Relaxed structures from a DFT study of SiH3SiH2SiH2 adsorbed on Ni-terminated δ-Ni2Si(100) (axes b < a < c)

They can include metastable forms and reference structures, such as a clean host or a free molecule. Learned potentials proposed many of the starting structures, and made any amorphous part.

A slab (H7Ni48Si27), relaxed in rev-vdW-DF2 with the first 32 atoms held:
82
Lattice="10.2355 0 0 -0.551 10.2207 0 0 0 22.5" pbc="T T F"
Ni 0.311 1.679 6
Ni 7.85 4.234 6
Ni 5.154 6.789 6
Ni 2.457 9.344 6
Ni 4.737 0.949 6.646
Ni 2.041 3.504 6.646
Ni 9.58 6.059 6.646
Ni 6.883 8.614 6.646
Si 9.008 0.055 6.872
Si 6.311 2.61 6.872
Si 3.615 5.165 6.872
Si 0.918 7.72 6.872
Si 2.542 1.332 7.232
Si -0.155 3.887 7.232
Si 7.384 6.443 7.232
Si 4.687 8.998 7.232
Ni 8.507 2.226 7.459
Ni 5.81 4.782 7.459
Ni 3.114 7.337 7.459
Ni 0.417 9.892 7.459
Ni 6.777 0.401 8.104
Ni 4.081 2.956 8.104
Ni 1.384 5.511 8.104
Ni 8.923 8.067 8.104
Ni 0.762 2.154 8.508
Ni 8.3 4.709 8.508
Ni 5.604 7.264 8.508
Ni 2.907 9.819 8.508
Ni 9.268 0.329 9.154
Ni 6.571 2.884 9.154
Ni 3.874 5.439 9.154
Ni 1.178 7.994 9.154
Si 4.991 1.232 9.284
Si 9.846 6.329 9.322
Si 7.149 8.893 9.303
Si 2.306 3.787 9.366
Si 3.36 7.605 9.712
Si 0.667 10.15 9.696
Si 8.764 2.458 9.807
Si 6.024 5.041 9.806
Ni 2.766 1.584 9.935
Ni 0.098 4.142 9.938
Ni 7.629 6.706 9.902
Ni 4.926 9.252 9.891
Ni 7.185 0.841 10.55
Ni 4.481 3.408 10.569
Ni 1.928 6.016 10.619
Ni 9.407 8.598 10.643
Ni 7.861 4.252 11.048
Ni 2.367 9.273 11.029
Ni 4.998 6.8 11.146
Ni 0.344 1.487 11.168
Ni 4.665 0.876 11.49
Ni 9.508 6.013 11.538
Ni 6.86 8.59 11.514
Ni 2.012 3.476 11.598
Si 6.251 2.552 12.056
Si 0.804 7.596 12.071
Si 2.454 1.295 12.236
Ni 8.47 2.177 12.245
Si 7.302 6.417 12.202
Si 4.677 8.924 12.166
Si 8.441 10.187 12.216
Si -0.182 3.837 12.255
Ni 5.749 4.741 12.265
Si 3.512 5.134 12.337
Ni 2.998 7.462 12.743
Ni 6.7 0.353 12.921
Ni 1.292 5.481 12.92
Ni 0.564 9.73 12.864
Ni 4.049 2.842 12.962
Ni 8.833 8.003 12.972
Si 4.656 0.803 13.873
Si 2.448 9.303 14.18
H 2.859 7.553 14.277
H 6.19 0.605 14.471
H 4.375 2.308 14.5
H 8.473 7.916 14.514
Si -0.378 8.847 14.793
H 0.358 7.856 15.634
H 2.266 9.183 15.675
H 9.318 9.906 15.7

A slab (H7Ni48Si27), relaxed in rev-vdW-DF2 with the first 32 atoms held:
82
Lattice="10.2355 0 0 -0.551 10.2207 0 0 0 22.5" pbc="T T F"
Ni 0.311 1.679 6
Ni 7.85 4.234 6
Ni 5.154 6.789 6
Ni 2.457 9.344 6
Ni 4.737 0.949 6.646
Ni 2.041 3.504 6.646
Ni 9.58 6.059 6.646
Ni 6.883 8.614 6.646
Si 9.008 0.055 6.872
Si 6.311 2.61 6.872
Si 3.615 5.165 6.872
Si 0.918 7.72 6.872
Si 2.542 1.332 7.232
Si -0.155 3.887 7.232
Si 7.384 6.443 7.232
Si 4.687 8.998 7.232
Ni 8.507 2.226 7.459
Ni 5.81 4.782 7.459
Ni 3.114 7.337 7.459
Ni 0.417 9.892 7.459
Ni 6.777 0.401 8.104
Ni 4.081 2.956 8.104
Ni 1.384 5.511 8.104
Ni 8.923 8.067 8.104
Ni 0.762 2.154 8.508
Ni 8.3 4.709 8.508
Ni 5.604 7.264 8.508
Ni 2.907 9.819 8.508
Ni 9.268 0.329 9.154
Ni 6.571 2.884 9.154
Ni 3.874 5.439 9.154
Ni 1.178 7.994 9.154
Si 4.989 1.229 9.298
Si 9.847 6.331 9.325
Si 7.15 8.892 9.318
Si 2.299 3.777 9.357
Si 0.662 10.152 9.684
Si 8.752 2.45 9.808
Si 6.047 5.035 9.781
Si 3.334 7.581 9.798
Ni 2.769 1.578 9.939
Ni 0.074 4.126 9.935
Ni 7.644 6.719 9.909
Ni 4.923 9.249 9.888
Ni 1.818 5.921 10.53
Ni 7.178 0.84 10.564
Ni 4.479 3.429 10.553
Ni 9.442 8.606 10.681
Ni 7.894 4.277 11.05
Ni 5.211 6.845 11.04
Ni 2.31 9.341 11.083
Ni 0.334 1.493 11.152
Ni 4.664 0.868 11.513
Ni 9.558 6.071 11.548
Ni 6.894 8.635 11.549
Ni 1.979 3.444 11.589
Si 6.259 2.575 12.013
Ni 5.776 4.781 12.232
Si 7.372 6.445 12.216
Ni 3.091 7.277 12.222
Si 0.857 7.681 12.211
Si 4.67 8.928 12.174
Si 8.446 10.208 12.236
Si 2.464 1.292 12.251
Ni 8.469 2.191 12.251
Si -0.196 3.867 12.259
Si 3.516 5.057 12.271
Ni 4.08 2.879 12.914
Ni 1.317 5.485 12.877
Ni 6.666 0.377 12.956
Ni 8.883 8.028 13.029
Ni 0.513 9.858 12.98
Si 4.64 0.919 13.934
H 6.181 0.7 14.507
H 4.459 2.494 14.452
H 8.509 7.914 14.569
Si 2.149 9.961 14.673
Si 9.667 9.102 14.871
H 2.588 8.574 15.043
H 8.87 10.151 15.578
H 2.307 0.451 15.941
H 0.199 8.352 15.914
